Relaxed surfaces of CsMo30P24Sb12 (Pm)

Miller indices refer to the conventional cell with roughly a = 6.5 Å, b = 23.5 Å, c = 9.7 Å, beta = 120.0°. A slab's termination, or an adsorbate's site, needn't be the most stable one. Unless it was free, the lattice is the bulk crystal's, which may come from another functional.

A (110) slab (2 Cs, 60 Mo, 48 P and 24 Sb atoms), relaxed in r2SCAN+rVV10 with the first 58 atoms held:
134
Lattice="9.7061 0 0 3.2365 24.2153 0 0 0 28.8851" pbc="T T F"
Mo 4.857 17.414 12.312
Mo 8.088 17.414 12.302
Mo 11.322 17.417 12.308
Mo 9.706 6.146 12.509
Mo 3.24 6.15 12.511
Mo 6.466 6.151 12.513
P 3.236 22.237 12.496
P 6.472 22.238 12.496
P 9.707 22.237 12.496
Mo 4.854 20.484 13.04
Mo 8.088 20.484 13.039
Mo 11.324 20.484 13.04
P 3.235 1.112 13.232
P 6.47 1.113 13.232
P 9.705 1.113 13.232
Sb 4.855 14.943 13.645
Sb 8.079 14.979 13.645
Sb 11.332 14.979 13.647
Cs 9.702 11.459 13.772
Mo 4.853 23.566 13.773
Mo 8.089 23.566 13.773
Mo 11.324 23.566 13.773
P 3.234 4.217 13.971
P 6.47 4.216 13.971
P 9.708 4.215 13.972
Mo 1.618 2.432 14.507
Mo 4.852 2.433 14.507
Mo 8.088 2.433 14.507
P 4.854 18.484 14.485
P 8.086 18.483 14.483
P 11.326 18.485 14.486
Sb 9.708 7.72 14.814
Sb 3.234 7.755 14.81
Sb 6.47 7.751 14.811
Mo 3.24 16.766 15.038
Mo 6.466 16.765 15.039
Mo 9.706 16.771 15.038
Mo 1.621 5.501 15.24
Mo 4.851 5.505 15.232
Mo 8.086 5.5 15.235
P 4.853 21.589 15.224
P 8.089 21.588 15.224
P 11.324 21.588 15.224
Mo 3.236 19.835 15.768
Mo 6.47 19.835 15.767
Mo 9.706 19.835 15.767
P 1.617 0.463 15.959
P 4.852 0.464 15.959
P 8.087 0.464 15.96
Sb 3.234 14.297 16.367
Sb 6.47 14.3 16.37
Sb 9.708 14.327 16.386
Mo 3.235 22.917 16.501
Mo 6.471 22.917 16.501
Mo 9.706 22.917 16.501
P 1.617 3.567 16.698
P 4.85 3.568 16.697
P 8.09 3.566 16.699
Sb 4.853 16.396 8.268
Sb 8.089 16.394 8.268
Sb 11.325 16.394 8.269
P 8.089 19.796 9.049
P 4.853 19.797 9.05
P 11.324 19.796 9.051
Mo 3.236 18.139 9.72
Mo 6.471 18.139 9.718
Mo 9.707 18.137 9.719
P 4.853 22.888 9.745
P 8.089 22.888 9.745
P 11.325 22.888 9.745
Mo 3.236 21.132 10.402
Mo 6.471 21.133 10.401
Mo 9.707 21.133 10.401
P 1.618 1.781 10.479
P 4.852 1.779 10.479
P 8.087 1.781 10.479
Sb 3.237 15.555 10.796
Sb 6.47 15.552 10.791
Sb 9.707 15.554 10.798
Mo 3.236 24.208 11.106
Mo 6.471 24.208 11.106
Mo 9.707 24.208 11.106
P 1.618 4.889 11.213
P 4.853 4.896 11.215
P 8.088 4.889 11.214
Mo 3.237 3.073 11.844
Mo 6.468 3.073 11.844
Mo 9.706 3.073 11.843
P 6.47 19.133 11.849
P 3.238 19.131 11.852
P 9.706 19.133 11.851
Sb 1.626 8.333 12.029
Sb 8.081 8.333 12.026
Sb 4.854 8.382 12.143
Cs 4.855 10.805 16.752
Mo 3.234 1.791 17.258
Mo 6.47 1.792 17.257
Mo 9.706 1.789 17.256
Mo 4.852 16.251 17.326
Mo 8.082 16.257 17.331
Mo 11.331 16.257 17.331
P 3.239 17.876 17.302
P 6.466 17.875 17.302
P 9.706 17.871 17.302
Sb 1.618 7.105 17.632
Sb 8.087 7.105 17.625
Sb 4.851 7.065 17.653
Mo 3.224 4.876 18.003
Mo 6.481 4.877 17.997
Mo 9.704 4.886 17.98
P 3.235 20.958 17.987
P 6.471 20.958 17.988
P 9.705 20.958 17.987
Mo 4.853 19.266 18.225
Mo 8.088 19.263 18.221
Mo 11.324 19.264 18.221
P 3.235 24.033 18.727
P 6.469 24.035 18.725
P 9.709 24.034 18.725
Mo 4.853 22.347 18.976
Mo 8.089 22.349 18.975
Mo 11.324 22.345 18.976
P 9.705 2.926 19.539
P 3.235 2.913 19.562
P 6.469 2.916 19.557
Mo 1.614 1.241 19.705
Mo 4.853 1.238 19.706
Mo 8.089 1.243 19.705
Mo 1.622 4.441 20.216
Mo 4.85 4.436 20.22
Mo 8.084 4.441 20.215
Sb 3.237 6.62 20.614
Sb 6.467 6.622 20.599
Sb 9.706 6.63 20.557
